Relaxed structures from a DFT study of H2O adsorbed on bare Re(0001)

They can include metastable forms and reference structures, such as a clean host or a free molecule. Learned potentials proposed many of the starting structures, and made any amorphous part.

A slab (H2ORe64), relaxed in r2SCAN+rVV10 with the first 32 atoms held:
67
Lattice="11.0061 0 0 -5.503 9.5315 0 0 0 24" pbc="T T F"
Re 0 1.589 5
Re 2.752 1.589 5
Re 5.503 1.589 5
Re 8.255 1.589 5
Re -1.376 3.971 5
Re 1.376 3.971 5
Re 4.127 3.971 5
Re 6.879 3.971 5
Re -2.752 6.354 5
Re 0 6.354 5
Re 2.752 6.354 5
Re 5.503 6.354 5
Re -4.127 8.737 5
Re -1.376 8.737 5
Re 1.376 8.737 5
Re 4.127 8.737 5
Re 1.376 0.794 7.226
Re 4.127 0.794 7.226
Re 6.879 0.794 7.226
Re 9.63 0.794 7.226
Re 0 3.177 7.226
Re 2.752 3.177 7.226
Re 5.503 3.177 7.226
Re 8.255 3.177 7.226
Re -1.376 5.56 7.226
Re 1.376 5.56 7.226
Re 4.127 5.56 7.226
Re 6.879 5.56 7.226
Re -2.752 7.943 7.226
Re 0 7.943 7.226
Re 2.752 7.943 7.226
Re 5.503 7.943 7.226
Re -0.002 1.601 9.526
Re 2.75 1.59 9.517
Re 5.5 1.589 9.519
Re 8.25 1.588 9.513
Re -1.369 3.967 9.525
Re 1.365 3.968 9.525
Re 4.126 3.971 9.513
Re 6.874 3.971 9.511
Re -2.754 6.356 9.512
Re -0.002 6.358 9.513
Re 2.749 6.357 9.514
Re 5.5 6.355 9.518
Re -4.129 8.736 9.512
Re -1.379 8.738 9.519
Re 1.373 8.738 9.519
Re 4.123 8.737 9.514
Re 1.384 0.777 11.597
Re 4.129 0.793 11.609
Re 6.882 0.794 11.61
Re 9.628 0.778 11.597
Re 2.766 3.175 11.599
Re 5.504 3.176 11.61
Re 8.238 3.177 11.595
Re -1.385 5.57 11.595
Re 1.386 5.568 11.594
Re 4.129 5.559 11.606
Re 6.879 5.558 11.606
Re -2.753 7.942 11.609
Re 0.001 7.941 11.607
Re 2.75 7.943 11.614
Re 5.503 7.943 11.608
Re -0.001 3.178 11.668
O 0.001 3.179 13.991
H -0.887 2.883 14.24
H 0.6 2.464 14.252

A slab (H2ORe64), relaxed in r2SCAN+rVV10 with the first 32 atoms held:
67
Lattice="11.0061 0 0 -5.503 9.5315 0 0 0 24" pbc="T T F"
Re 0 1.589 5
Re 2.752 1.589 5
Re 5.503 1.589 5
Re 8.255 1.589 5
Re -1.376 3.971 5
Re 1.376 3.971 5
Re 4.127 3.971 5
Re 6.879 3.971 5
Re -2.752 6.354 5
Re 0 6.354 5
Re 2.752 6.354 5
Re 5.503 6.354 5
Re -4.127 8.737 5
Re -1.376 8.737 5
Re 1.376 8.737 5
Re 4.127 8.737 5
Re 1.376 0.794 7.226
Re 4.127 0.794 7.226
Re 6.879 0.794 7.226
Re 9.63 0.794 7.226
Re 0 3.177 7.226
Re 2.752 3.177 7.226
Re 5.503 3.177 7.226
Re 8.255 3.177 7.226
Re -1.376 5.56 7.226
Re 1.376 5.56 7.226
Re 4.127 5.56 7.226
Re 6.879 5.56 7.226
Re -2.752 7.943 7.226
Re 0 7.943 7.226
Re 2.752 7.943 7.226
Re 5.503 7.943 7.226
Re -0.002 1.6 9.525
Re 2.751 1.589 9.516
Re 5.501 1.59 9.519
Re 8.251 1.588 9.514
Re -1.369 3.967 9.525
Re 1.365 3.968 9.525
Re 4.126 3.972 9.514
Re 6.874 3.972 9.513
Re -2.754 6.358 9.513
Re -0.001 6.358 9.514
Re 2.75 6.358 9.513
Re 5.5 6.356 9.518
Re -4.129 8.738 9.514
Re -1.378 8.738 9.519
Re 1.373 8.739 9.52
Re 4.123 8.737 9.513
Re 1.38 0.781 11.596
Re 4.13 0.793 11.606
Re 6.882 0.793 11.61
Re 9.625 0.779 11.595
Re 2.765 3.18 11.596
Re 5.505 3.177 11.61
Re 8.24 3.179 11.597
Re -1.385 5.572 11.596
Re 1.386 5.572 11.595
Re 4.128 5.562 11.607
Re 6.881 5.559 11.606
Re -2.751 7.941 11.61
Re 0.002 7.941 11.61
Re 2.751 7.943 11.614
Re 5.502 7.941 11.607
Re 0 3.178 11.665
O 0.025 3.165 13.988
H -0.031 4.096 14.25
H -0.816 2.764 14.252

A slab (H2ORe64), relaxed in rev-vdW-DF2 with the first 32 atoms held:
67
Lattice="11.06 0 0 -5.53 9.5782 0 0 0 24.1176" pbc="T T F"
Re 0 1.597 5.024
Re 2.765 1.597 5.024
Re 5.53 1.597 5.024
Re 8.295 1.597 5.024
Re -1.383 3.99 5.024
Re 1.383 3.99 5.024
Re 4.147 3.99 5.024
Re 6.913 3.99 5.024
Re -2.766 6.385 5.024
Re 0 6.385 5.024
Re 2.766 6.385 5.024
Re 5.53 6.385 5.024
Re -4.147 8.78 5.024
Re -1.383 8.78 5.024
Re 1.383 8.78 5.024
Re 4.147 8.78 5.024
Re 1.383 0.798 7.261
Re 4.147 0.798 7.261
Re 6.913 0.798 7.261
Re 9.677 0.798 7.261
Re 0 3.193 7.261
Re 2.765 3.193 7.261
Re 5.53 3.193 7.261
Re 8.295 3.193 7.261
Re -1.383 5.587 7.261
Re 1.383 5.587 7.261
Re 4.147 5.587 7.261
Re 6.913 5.587 7.261
Re -2.766 7.982 7.261
Re 0 7.982 7.261
Re 2.765 7.982 7.261
Re 5.53 7.982 7.261
Re 0.008 1.591 9.567
Re 2.756 1.592 9.567
Re 5.53 1.596 9.558
Re 8.292 1.596 9.557
Re -1.384 3.994 9.557
Re 1.383 3.993 9.558
Re 4.148 3.994 9.557
Re 6.911 3.992 9.56
Re -2.765 6.386 9.558
Re -0.001 6.386 9.562
Re 2.763 6.386 9.563
Re 5.527 6.384 9.557
Re -4.148 8.79 9.567
Re -1.382 8.78 9.56
Re 1.382 8.781 9.562
Re 4.146 8.779 9.559
Re 1.384 0.798 11.713
Re 4.163 0.8 11.653
Re 6.917 0.797 11.665
Re 9.665 0.799 11.653
Re -0.007 3.204 11.653
Re 2.776 3.204 11.652
Re 5.532 3.194 11.662
Re 8.299 3.191 11.661
Re -1.38 5.584 11.665
Re 1.387 5.584 11.665
Re 4.149 5.587 11.669
Re 6.913 5.585 11.662
Re -2.758 7.968 11.653
Re 0.004 7.98 11.662
Re 2.77 7.98 11.665
Re 5.526 7.967 11.652
O 1.404 0.796 14.056
H 0.548 0.395 14.314
H 1.342 1.742 14.305

A slab (H2ORe64), relaxed in vdW-DF2 with the first 32 atoms held:
67
Lattice="11.3362 0 0 -5.6681 9.8175 0 0 0 24.72" pbc="T T F"
Re 0 1.637 5.15
Re 2.835 1.637 5.15
Re 5.668 1.637 5.15
Re 8.503 1.637 5.15
Re -1.417 4.09 5.15
Re 1.417 4.09 5.15
Re 4.251 4.09 5.15
Re 7.085 4.09 5.15
Re -2.835 6.545 5.15
Re 0 6.545 5.15
Re 2.835 6.545 5.15
Re 5.668 6.545 5.15
Re -4.251 8.999 5.15
Re -1.417 8.999 5.15
Re 1.417 8.999 5.15
Re 4.251 8.999 5.15
Re 1.417 0.818 7.443
Re 4.251 0.818 7.443
Re 7.085 0.818 7.443
Re 9.919 0.818 7.443
Re 0 3.272 7.443
Re 2.835 3.272 7.443
Re 5.668 3.272 7.443
Re 8.503 3.272 7.443
Re -1.417 5.727 7.443
Re 1.417 5.727 7.443
Re 4.251 5.727 7.443
Re 7.085 5.727 7.443
Re -2.835 8.181 7.443
Re 0 8.181 7.443
Re 2.835 8.181 7.443
Re 5.668 8.181 7.443
Re 0.009 1.631 9.813
Re 2.824 1.631 9.813
Re 5.667 1.636 9.802
Re 8.499 1.636 9.801
Re -1.418 4.093 9.801
Re 1.417 4.093 9.802
Re 4.251 4.093 9.801
Re 7.083 4.092 9.805
Re -2.834 6.546 9.802
Re -0.001 6.545 9.806
Re 2.832 6.546 9.807
Re 5.666 6.544 9.801
Re -4.252 9.011 9.813
Re -1.417 8.999 9.804
Re 1.416 9 9.806
Re 4.249 8.998 9.803
Re 4.268 0.82 11.945
Re 9.905 0.818 11.946
Re -0.007 3.284 11.946
Re 2.846 3.284 11.945
Re -2.827 8.166 11.945
Re 5.664 8.165 11.945
Re 1.418 0.818 12.004
Re 7.089 0.817 11.957
Re 5.67 3.273 11.954
Re 8.506 3.27 11.953
Re -1.414 5.724 11.957
Re 1.421 5.724 11.957
Re 4.252 5.726 11.96
Re 7.085 5.724 11.954
Re 0.004 8.179 11.954
Re 2.838 8.179 11.957
O 1.459 0.798 14.483
H 0.62 0.404 14.788
H 1.438 1.727 14.782

A slab (H2ORe64), relaxed in RPBE with the first 32 atoms held:
67
Lattice="11.1348 0 0 -5.5674 9.643 0 0 0 24.2808" pbc="T T F"
Re 0 1.608 5.059
Re 2.784 1.608 5.059
Re 5.567 1.608 5.059
Re 8.352 1.608 5.059
Re -1.392 4.018 5.059
Re 1.392 4.018 5.059
Re 4.175 4.018 5.059
Re 6.96 4.018 5.059
Re -2.784 6.428 5.059
Re 0 6.428 5.059
Re 2.784 6.428 5.059
Re 5.567 6.428 5.059
Re -4.175 8.839 5.059
Re -1.392 8.839 5.059
Re 1.392 8.839 5.059
Re 4.175 8.839 5.059
Re 1.392 0.803 7.311
Re 4.175 0.803 7.311
Re 6.96 0.803 7.311
Re 9.743 0.803 7.311
Re 0 3.214 7.311
Re 2.784 3.214 7.311
Re 5.567 3.214 7.311
Re 8.352 3.214 7.311
Re -1.392 5.625 7.311
Re 1.392 5.625 7.311
Re 4.175 5.625 7.311
Re 6.96 5.625 7.311
Re -2.784 8.036 7.311
Re 0 8.036 7.311
Re 2.784 8.036 7.311
Re 5.567 8.036 7.311
Re 0.009 1.602 9.637
Re 2.774 1.603 9.636
Re 5.567 1.607 9.623
Re 8.349 1.607 9.622
Re -1.393 4.02 9.622
Re 1.392 4.02 9.624
Re 4.175 4.02 9.622
Re 6.957 4.019 9.627
Re -2.784 6.429 9.623
Re -0.001 6.429 9.628
Re 2.783 6.429 9.628
Re 5.565 6.427 9.622
Re -4.176 8.85 9.636
Re -1.392 8.839 9.626
Re 1.391 8.84 9.628
Re 4.174 8.838 9.624
Re 4.19 0.804 11.729
Re 6.963 0.803 11.74
Re 9.73 0.804 11.73
Re -0.007 3.226 11.729
Re 2.794 3.225 11.728
Re 5.569 3.215 11.737
Re 8.355 3.212 11.737
Re -1.39 5.622 11.74
Re 1.395 5.622 11.74
Re 4.176 5.624 11.743
Re 6.96 5.623 11.738
Re -2.777 8.022 11.729
Re 0.004 8.034 11.737
Re 2.788 8.034 11.74
Re 5.563 8.021 11.728
Re 1.393 0.803 11.798
O 1.405 0.793 14.257
H 0.563 0.349 14.47
H 1.255 1.732 14.474
